Relaxed structures from a DFT study of SiHI3 adsorbed on Si/Ti-terminated C54-TiSi2(131) (axes a < b < c)

They can include metastable forms and reference structures, such as a clean host or a free molecule. Learned potentials proposed many of the starting structures, and made any amorphous part.

A slab (HI3Si49Ti24), relaxed in rev-vdW-DF2 with the first 36 atoms held:
77
Lattice="11.2998 0 0 -0.3276 9.7828 0 0 0 25" pbc="T T F"
Ti 2.534 0.134 6.02
Si -0.004 1.211 6
Si 8.731 2.317 6.04
Ti 6.192 3.394 6.02
Si 3.653 4.472 6
Si 1.088 5.578 6.04
Ti 9.849 6.655 6.02
Si 7.311 7.733 6
Si 4.746 8.839 6.04
Si 6.667 0.95 6.575
Si 4.103 2.057 6.615
Ti 1.564 3.134 6.596
Si 10.325 4.211 6.575
Si 7.76 5.317 6.615
Ti 5.221 6.395 6.596
Si 2.682 7.472 6.575
Si 0.117 8.578 6.615
Ti 8.879 9.656 6.596
Si 4.083 0.167 8.302
Si 1.518 1.274 8.342
Ti 10.279 2.351 8.322
Si 7.74 3.428 8.302
Si 5.175 4.535 8.342
Ti 2.636 5.612 8.322
Si 0.098 6.689 8.302
Si 8.832 7.796 8.342
Ti 6.294 8.873 8.322
Si 8.189 1.013 8.918
Ti 5.651 2.09 8.898
Si 3.112 3.168 8.878
Si 0.547 4.274 8.918
Ti 9.308 5.351 8.898
Si 6.769 6.428 8.878
Si 4.204 7.535 8.918
Ti 1.666 8.612 8.898
Si 10.427 9.69 8.878
Si 5.628 0.23 10.625
Si 0.489 2.401 10.595
Si 4.181 5.659 10.618
Si 7.842 8.895 10.601
Si 9.246 3.513 10.682
Ti 6.707 4.579 10.665
Si 1.6 6.778 10.681
Ti 10.365 7.852 10.661
Ti 3.041 1.353 10.757
Ti 9.724 1.032 11.169
Si 7.222 2.126 11.188
Ti 2.09 4.301 11.232
Si 10.887 5.404 11.165
Si 8.307 6.475 11.188
Si 3.214 8.661 11.158
Si 0.926 0.009 11.284
Si 4.622 3.279 11.321
Ti 5.757 7.568 11.298
Ti 7.164 0.218 12.879
Si 4.769 1.25 12.926
Ti 10.751 3.546 12.873
Si 8.326 4.535 12.895
Ti 3.107 6.817 12.897
Si 0.665 7.829 12.862
Si 1.804 2.451 12.983
Si 5.635 5.689 13.016
Si 9.354 8.98 12.965
Ti 9.884 6.491 13.429
Si 7.436 7.406 13.386
Si 4.643 8.684 13.419
Ti 2.532 0.052 13.542
Si 11.104 1.093 13.53
Si 8.739 2.071 13.48
Si 3.557 4.435 13.504
Si 1.046 5.384 13.509
Ti 6.22 3.242 13.615
Si 3.597 2.406 14.675
I 6.42 8.898 15.577
I 1.973 9.189 16.116
H 3.517 2.471 16.161
I 6.595 3.598 16.208

A slab (HI3Si49Ti24), relaxed in rev-vdW-DF2 with the first 36 atoms held:
77
Lattice="11.2998 0 0 -0.3276 9.7828 0 0 0 25" pbc="T T F"
Ti 2.534 0.134 6.02
Si -0.004 1.211 6
Si 8.731 2.317 6.04
Ti 6.192 3.394 6.02
Si 3.653 4.472 6
Si 1.088 5.578 6.04
Ti 9.849 6.655 6.02
Si 7.311 7.733 6
Si 4.746 8.839 6.04
Si 6.667 0.95 6.575
Si 4.103 2.057 6.615
Ti 1.564 3.134 6.596
Si 10.325 4.211 6.575
Si 7.76 5.317 6.615
Ti 5.221 6.395 6.596
Si 2.682 7.472 6.575
Si 0.117 8.578 6.615
Ti 8.879 9.656 6.596
Si 4.083 0.167 8.302
Si 1.518 1.274 8.342
Ti 10.279 2.351 8.322
Si 7.74 3.428 8.302
Si 5.175 4.535 8.342
Ti 2.636 5.612 8.322
Si 0.098 6.689 8.302
Si 8.832 7.796 8.342
Ti 6.294 8.873 8.322
Si 8.189 1.013 8.918
Ti 5.651 2.09 8.898
Si 3.112 3.168 8.878
Si 0.547 4.274 8.918
Ti 9.308 5.351 8.898
Si 6.769 6.428 8.878
Si 4.204 7.535 8.918
Ti 1.666 8.612 8.898
Si 10.427 9.69 8.878
Si 0.527 2.401 10.635
Si 4.17 5.659 10.635
Si 5.596 0.24 10.698
Ti 3.041 1.335 10.661
Si 9.262 3.51 10.682
Ti 6.726 4.566 10.654
Si 1.588 6.766 10.689
Ti 10.364 7.855 10.654
Si 7.825 8.902 10.652
Ti 9.74 1.031 11.115
Si 3.176 8.638 11.145
Si 7.206 2.118 11.193
Si 4.617 3.274 11.243
Ti 2.093 4.311 11.235
Si 10.871 5.416 11.181
Si 0.954 0.004 11.27
Si 8.268 6.517 11.291
Ti 5.743 7.538 11.255
Si 4.552 1.435 12.867
Ti 10.817 3.571 12.889
Si 8.338 4.558 12.913
Si 5.686 5.642 12.919
Si 0.689 7.832 12.871
Ti 7.126 0.338 12.997
Si 1.991 2.484 12.991
Ti 3.183 6.8 12.96
Si 9.345 9.026 12.967
Si 4.642 8.845 13.254
Si 11.207 1.089 13.39
Si 8.862 2.117 13.385
Ti 6.236 3.202 13.537
Si 3.65 4.284 13.503
Si 1.064 5.436 13.528
Ti 9.86 6.546 13.454
Si 7.344 7.569 13.451
Ti 2.515 0.052 13.6
I 6.497 1.339 15.72
I 4.093 7.059 15.816
Si 3.557 9.68 15.834
I 0.83 9.333 16.134
H 3.991 0.136 17.313

A slab (HI3Si49Ti24), relaxed in rev-vdW-DF2 with the first 36 atoms held:
77
Lattice="11.2998 0 0 -0.3276 9.7828 0 0 0 25" pbc="T T F"
Ti 2.534 0.134 6.02
Si -0.004 1.211 6
Si 8.731 2.317 6.04
Ti 6.192 3.394 6.02
Si 3.653 4.472 6
Si 1.088 5.578 6.04
Ti 9.849 6.655 6.02
Si 7.311 7.733 6
Si 4.746 8.839 6.04
Si 6.667 0.95 6.575
Si 4.103 2.057 6.615
Ti 1.564 3.134 6.596
Si 10.325 4.211 6.575
Si 7.76 5.317 6.615
Ti 5.221 6.395 6.596
Si 2.682 7.472 6.575
Si 0.117 8.578 6.615
Ti 8.879 9.656 6.596
Si 4.083 0.167 8.302
Si 1.518 1.274 8.342
Ti 10.279 2.351 8.322
Si 7.74 3.428 8.302
Si 5.175 4.535 8.342
Ti 2.636 5.612 8.322
Si 0.098 6.689 8.302
Si 8.832 7.796 8.342
Ti 6.294 8.873 8.322
Si 8.189 1.013 8.918
Ti 5.651 2.09 8.898
Si 3.112 3.168 8.878
Si 0.547 4.274 8.918
Ti 9.308 5.351 8.898
Si 6.769 6.428 8.878
Si 4.204 7.535 8.918
Ti 1.666 8.612 8.898
Si 10.427 9.69 8.878
Si 0.522 2.379 10.632
Si 4.179 5.643 10.618
Si 7.834 8.897 10.642
Si 5.593 0.266 10.68
Ti 3.054 1.329 10.66
Si 9.253 3.522 10.694
Ti 6.713 4.602 10.652
Si 1.615 6.772 10.674
Ti 10.366 7.839 10.684
Ti 9.739 1.03 11.197
Si 7.228 2.15 11.185
Ti 2.092 4.288 11.178
Si 10.871 5.4 11.233
Ti 5.723 7.568 11.175
Si 3.238 8.671 11.167
Si 4.629 3.254 11.268
Si 8.276 6.509 11.308
Si 0.634 9.767 11.274
Ti 7.112 0.279 12.878
Si 4.663 1.294 12.89
Si 8.294 4.574 12.89
Ti 3.195 6.807 12.862
Si 0.701 7.772 12.944
Si 2.027 2.451 12.958
Ti 10.793 3.515 12.965
Si 5.731 5.756 12.982
Si 9.242 8.984 12.958
Si 0.024 0.971 13.433
Si 8.691 2.108 13.441
Si 3.653 4.301 13.395
Si 1.251 5.372 13.479
Si 4.743 8.653 13.5
Ti 2.221 9.764 13.452
Ti 6.195 3.277 13.588
Ti 9.84 6.522 13.601
Si 7.215 7.647 13.601
H 10.854 3.279 14.835
Si 11.007 4.839 15.165
I 8.514 7.111 16.003
I 6.221 3.461 16.188
I 0.526 4.519 17.471

A slab (HI3Si49Ti24), relaxed in rev-vdW-DF2 with the first 36 atoms held:
77
Lattice="11.2998 0 0 -0.3276 9.7828 0 0 0 25" pbc="T T F"
Ti 2.534 0.134 6.02
Si -0.004 1.211 6
Si 8.731 2.317 6.04
Ti 6.192 3.394 6.02
Si 3.653 4.472 6
Si 1.088 5.578 6.04
Ti 9.849 6.655 6.02
Si 7.311 7.733 6
Si 4.746 8.839 6.04
Si 6.667 0.95 6.575
Si 4.103 2.057 6.615
Ti 1.564 3.134 6.596
Si 10.325 4.211 6.575
Si 7.76 5.317 6.615
Ti 5.221 6.395 6.596
Si 2.682 7.472 6.575
Si 0.117 8.578 6.615
Ti 8.879 9.656 6.596
Si 4.083 0.167 8.302
Si 1.518 1.274 8.342
Ti 10.279 2.351 8.322
Si 7.74 3.428 8.302
Si 5.175 4.535 8.342
Ti 2.636 5.612 8.322
Si 0.098 6.689 8.302
Si 8.832 7.796 8.342
Ti 6.294 8.873 8.322
Si 8.189 1.013 8.918
Ti 5.651 2.09 8.898
Si 3.112 3.168 8.878
Si 0.547 4.274 8.918
Ti 9.308 5.351 8.898
Si 6.769 6.428 8.878
Si 4.204 7.535 8.918
Ti 1.666 8.612 8.898
Si 10.427 9.69 8.878
Si 0.51 2.388 10.638
Si 4.184 5.667 10.626
Ti 10.375 7.837 10.65
Si 7.823 8.89 10.628
Si 5.588 0.247 10.677
Ti 3.043 1.348 10.659
Si 9.251 3.507 10.685
Ti 6.705 4.577 10.677
Si 1.61 6.78 10.68
Ti 9.716 1.023 11.165
Si 7.211 2.125 11.203
Ti 2.083 4.316 11.181
Si 10.9 5.388 11.162
Si 8.319 6.461 11.179
Si 3.204 8.682 11.185
Si 4.609 3.275 11.257
Si 0.632 9.776 11.294
Ti 5.745 7.569 11.368
Ti 7.129 0.233 12.945
Si 4.638 1.354 12.854
Ti 10.788 3.545 12.894
Si 8.329 4.533 12.937
Ti 3.156 6.781 12.874
Si 0.706 7.813 12.903
Si 9.388 8.953 12.925
Si 2.002 2.502 12.972
Si 5.645 5.643 13.009
Si 11.198 1.071 13.427
Ti 9.913 6.48 13.412
Si 7.483 7.423 13.412
Si 8.768 2.086 13.462
Si 3.541 4.33 13.494
Si 1.129 5.368 13.53
Si 4.577 8.765 13.486
Ti 2.517 0.055 13.574
Ti 6.215 3.232 13.57
Si 4.169 0.41 15.502
I 7.2 8.79 15.7
I 5.518 2.728 16.235
I 1.258 9.726 16.279
H 4.323 9.519 16.751
